Relaxed surfaces of HoScHg (Pnma)

Miller indices refer to the conventional cell with roughly a = 7.0 Å, b = 4.8 Å, c = 8.7 Å. A slab's termination, or an adsorbate's site, needn't be the most stable one. Unless it was free, the lattice is the bulk crystal's, which may come from another functional.

A (101) slab (8 Hg, 8 Ho and 8 Sc atoms), relaxed in r2SCAN:
24
Lattice="4.8414 0 0 0 11.1564 0 0 0 24.5351" pbc="T T F"
Ho 3.631 10.732 7.705
Hg 1.21 8.601 7.835
Ho 1.21 5.628 8.014
Sc 3.631 3.008 8.289
Hg 1.21 1.523 8.556
Sc 3.631 7.827 9.219
Sc 1.21 10.215 10.089
Hg 3.631 5.143 10.192
Sc 1.21 3.534 10.664
Ho 3.631 1.182 11.08
Ho 1.21 6.886 11.426
Hg 3.631 9.344 11.597
Hg 1.21 1.812 12.938
Ho 3.631 4.271 13.109
Ho 1.21 9.975 13.455
Sc 3.631 7.623 13.871
Hg 1.21 6.013 14.343
Sc 3.631 0.941 14.446
Sc 1.21 3.33 15.316
Hg 3.631 9.633 15.979
Sc 1.21 8.148 16.246
Ho 3.631 5.529 16.522
Hg 3.631 2.556 16.7
Ho 1.21 0.424 16.83

A (210) slab (16 Hg, 16 Ho and 16 Sc atoms), relaxed in r2SCAN:
48
Lattice="8.6602 0 0 0 11.9675 0 0 0 25.3793" pbc="T T F"
Hg 1.11 0.138 7.824
Ho 2.707 3.029 7.823
Hg 3.22 6.122 7.824
Ho 1.623 9.013 7.823
Sc 0.421 5.577 8.298
Sc 3.91 11.561 8.298
Sc 7.936 2.417 8.567
Sc 5.054 8.401 8.567
Ho 5.842 5.107 9.014
Ho 7.148 11.091 9.014
Hg 5.2 1.983 9.192
Hg 7.79 7.967 9.192
Ho 1.701 0.918 10.593
Hg 0.869 3.949 10.573
Ho 2.629 6.902 10.593
Hg 3.461 9.933 10.573
Sc 3.688 3.616 11.042
Sc 0.642 9.599 11.042
Sc 5.034 0.249 11.53
Sc 7.956 6.232 11.53
Ho 6.993 2.977 11.866
Ho 5.997 8.961 11.866
Hg 5.152 5.911 12.024
Hg 7.838 11.894 12.024
Hg 3.508 1.923 13.355
Hg 0.822 7.907 13.355
Ho 1.667 4.857 13.513
Ho 2.663 10.841 13.513
Sc 0.704 1.602 13.849
Sc 3.626 7.585 13.849
Sc 4.972 4.219 14.338
Sc 8.018 10.202 14.338
Ho 6.031 0.932 14.787
Hg 7.791 3.885 14.807
Ho 6.959 6.916 14.787
Hg 5.199 9.869 14.807
Hg 3.46 5.851 16.187
Hg 0.87 11.835 16.187
Ho 2.818 2.727 16.365
Ho 1.512 8.711 16.365
Sc 0.724 5.417 16.813
Sc 3.606 11.401 16.813
Sc 8.24 2.257 17.081
Sc 4.751 8.241 17.081
Hg 5.44 1.713 17.556
Ho 5.953 4.805 17.556
Hg 7.55 7.696 17.556
Ho 7.037 10.789 17.556

A (100) slab (8 Hg, 8 Ho and 8 Sc atoms), relaxed in r2SCAN:
24
Lattice="4.8414 0 0 0 8.6602 0 0 0 29.2114" pbc="T T F"
Ho 1.21 6.882 7.892
Sc 1.21 3.511 8.772
Hg 3.631 5.297 9.048
Hg 1.21 0.805 9.386
Sc 3.631 8.156 9.954
Ho 3.631 2.766 10.945
Ho 1.21 5.984 11.157
Sc 1.21 0.696 12.247
Hg 3.631 7.771 12.809
Hg 1.21 3.504 12.861
Sc 3.631 5.002 13.508
Ho 3.631 1.638 14.496
Ho 1.21 7.022 14.716
Sc 1.21 3.659 15.704
Hg 1.21 0.889 16.403
Hg 3.631 5.157 16.35
Sc 3.631 7.964 16.965
Ho 3.631 2.676 18.055
Ho 1.21 5.894 18.266
Sc 1.21 0.504 19.258
Hg 3.631 7.855 19.825
Hg 1.21 3.363 20.164
Sc 3.631 5.149 20.439
Ho 3.631 1.778 21.32

A (102) slab (12 Hg, 12 Ho and 12 Sc atoms), relaxed in r2SCAN with the first 14 atoms held:
36
Lattice="4.8414 0 0 0 16.5187 0 0 0 26.1058" pbc="T T F"
Sc 1.21 13.459 11.061
Ho 1.21 3.746 11.357
Sc 3.631 6.185 11.668
Sc 1.21 8.885 11.783
Ho 3.631 11.323 12.094
Sc 3.631 1.611 12.39
Ho 3.631 14.834 13.099
Hg 1.21 0.365 13.405
Hg 3.631 8.539 13.353
Hg 3.631 4.175 13.733
Hg 1.21 12.52 13.786
Ho 1.21 6.225 14.04
Sc 1.21 2.93 14.748
Ho 1.21 9.736 15.045
Ho 1.21 14.243 7.743
Sc 3.631 0.001 8.071
Sc 1.21 2.489 8.143
Ho 3.631 5.167 8.647
Sc 3.631 12.199 8.847
Ho 3.631 8.811 9.449
Hg 3.631 2.392 9.626
Hg 1.21 10.899 9.622
Hg 1.21 6.539 9.976
Hg 3.631 14.684 10.125
Ho 1.21 0.175 10.387
Sc 3.631 12.262 15.38
Sc 1.21 14.776 15.525
Ho 3.631 0.679 15.809
Sc 3.631 7.476 16.093
Ho 3.631 4.152 16.909
Hg 1.21 5.998 16.98
Hg 3.631 14.351 17.15
Hg 1.21 1.816 17.27
Hg 3.631 10.108 17.369
Ho 1.21 12.175 17.749
Sc 1.21 8.6 18.095

A (201) slab (16 Hg, 16 Ho and 16 Sc atoms), relaxed in r2SCAN:
48
Lattice="4.8414 0 0 0 18.6939 0 0 0 27.7965" pbc="T T F"
Sc 3.631 4.074 7.938
Hg 1.21 2.572 7.952
Sc 1.21 18.459 8.176
Ho 1.21 6.647 8.258
Ho 1.21 15.025 8.539
Hg 1.21 9.611 8.856
Hg 3.631 17.046 9.066
Ho 3.631 11.764 9.381
Ho 3.631 1.403 9.908
Sc 3.631 8.472 9.961
Hg 3.631 5.603 10.324
Sc 1.21 3.883 10.374
Hg 1.21 13.241 10.947
Sc 3.631 14.783 10.908
Ho 1.21 17.185 11.283
Sc 1.21 10.456 11.518
Ho 1.21 6.915 11.821
Hg 1.21 1.464 11.958
Hg 3.631 9.192 12.69
Ho 3.631 3.797 12.793
Sc 3.631 0.302 13.128
Ho 3.631 12.174 13.134
Sc 1.21 14.534 13.544
Hg 3.631 16.157 13.453
Hg 1.21 5.183 14.344
Sc 3.631 6.806 14.253
Sc 1.21 2.345 14.669
Ho 1.21 9.166 14.662
Ho 1.21 17.543 15.003
Hg 1.21 12.148 15.106
Hg 3.631 1.182 15.838
Ho 3.631 14.425 15.975
Sc 3.631 10.884 16.278
Ho 3.631 4.155 16.513
Hg 3.631 8.099 16.85
Sc 1.21 6.557 16.888
Sc 3.631 17.457 17.423
Hg 1.21 15.737 17.473
Sc 1.21 12.868 17.836
Ho 1.21 1.243 17.889
Ho 1.21 9.576 18.415
Hg 1.21 4.294 18.73
Hg 3.631 11.729 18.94
Ho 3.631 6.315 19.258
Ho 3.631 14.693 19.539
Sc 3.631 2.881 19.621
Hg 3.631 0.074 19.844
Sc 1.21 17.266 19.858

A (112) slab (16 Hg, 16 Ho and 16 Sc atoms), relaxed in r2SCAN:
48
Lattice="8.5385 0 0 -3.0483 11.7734 0 0 0 25.8677" pbc="T T F"
Sc -0.46 5.353 7.769
Hg 0.814 0.153 7.996
Hg 6.146 3.248 8.013
Ho 3.238 2.195 8.098
Ho 2.112 7.833 8.248
Sc 5.359 9.08 8.366
Sc 0.13 10.505 8.72
Ho 6.24 0.084 8.751
Ho 4.834 5.761 8.946
Hg 1.944 4.763 9.136
Hg -0.842 7.771 9.287
Sc 0.036 2.536 9.35
Hg 3.411 9.237 10.579
Sc 5.35 2.881 10.719
Hg 3.527 0.615 10.845
Ho -2.474 11.248 10.974
Ho -0.766 5.272 11.148
Sc 2.543 6.549 11.33
Sc 5.757 7.931 11.623
Ho 0.446 9.139 11.765
Ho 2.151 3.179 11.878
Hg 7.755 2.003 12.095
Sc 2.856 11.536 12.245
Hg 4.865 5.228 12.338
Hg 0.625 6.545 13.53
Sc 2.634 0.238 13.622
Hg -2.264 9.771 13.773
Ho 3.339 8.594 13.989
Ho 5.045 2.635 14.103
Sc -0.267 3.842 14.244
Sc 2.947 5.225 14.538
Ho 6.256 6.502 14.72
Ho 7.964 0.525 14.894
Hg 1.964 11.159 15.022
Sc 0.14 8.893 15.148
Hg 2.079 2.537 15.289
Sc 5.454 9.237 16.517
Hg 6.332 4.002 16.581
Hg 3.546 7.011 16.732
Ho 0.656 6.013 16.921
Sc 5.361 1.269 17.148
Ho -0.75 11.689 17.116
Sc 0.131 2.694 17.502
Ho 3.378 3.94 17.62
Ho 2.252 9.578 17.77
Hg -0.656 8.525 17.855
Hg 4.676 11.621 17.872
Sc 5.95 6.42 18.098

A (013) slab (20 Hg, 20 Ho and 20 Sc atoms), relaxed in r2SCAN:
60
Lattice="7.0333 0 0 0 16.91 0 0 0 26.1037" pbc="T T F"
Ho 0.115 8.088 7.648
Ho 3.402 16.543 7.648
Sc 2.306 5.384 7.921
Sc 1.211 13.839 7.921
Hg 1.803 2.482 8
Hg 1.714 10.937 8
Sc 4.641 2.816 8.123
Sc 5.909 11.271 8.123
Hg 5.171 5.734 8.344
Hg 5.379 14.189 8.344
Ho 6.919 0.106 8.442
Ho 3.631 8.561 8.442
Ho 0.125 3.94 10.098
Ho 3.391 12.395 10.098
Hg 1.772 6.881 10.348
Hg 1.744 15.336 10.348
Sc 2.354 1.32 10.542
Sc 1.163 9.775 10.542
Hg 5.231 1.516 10.671
Sc 5.973 7.15 10.689
Hg 5.319 9.971 10.671
Sc 4.577 15.605 10.689
Ho 3.645 4.464 10.967
Ho 6.905 12.919 10.967
Ho 3.428 8.237 12.546
Ho 0.089 16.692 12.546
Hg 1.714 2.815 12.921
Hg 1.802 11.27 12.921
Sc 1.157 5.664 12.986
Sc 2.359 14.119 12.986
Sc 5.876 2.93 13.117
Sc 4.674 11.385 13.117
Hg 5.319 5.778 13.183
Hg 5.231 14.233 13.183
Ho 3.605 0.357 13.558
Ho 6.944 8.812 13.558
Ho 3.388 4.129 15.137
Ho 0.128 12.584 15.137
Sc 1.061 1.444 15.415
Hg 1.802 7.078 15.432
Sc 2.456 9.899 15.415
Hg 1.715 15.533 15.432
Sc 4.679 7.273 15.561
Sc 5.871 15.728 15.561
Hg 5.261 1.713 15.756
Hg 5.289 10.167 15.756
Ho 6.908 4.653 16.006
Ho 3.642 13.108 16.006
Ho 3.402 0.032 17.662
Ho 0.114 8.487 17.662
Hg 1.862 2.859 17.76
Hg 1.654 11.314 17.76
Sc 2.392 5.778 17.981
Sc 1.125 14.233 17.981
Hg 5.23 6.112 18.103
Hg 5.32 14.567 18.103
Sc 4.728 3.209 18.182
Sc 5.822 11.664 18.182
Ho 6.919 0.505 18.456
Ho 3.631 8.96 18.456
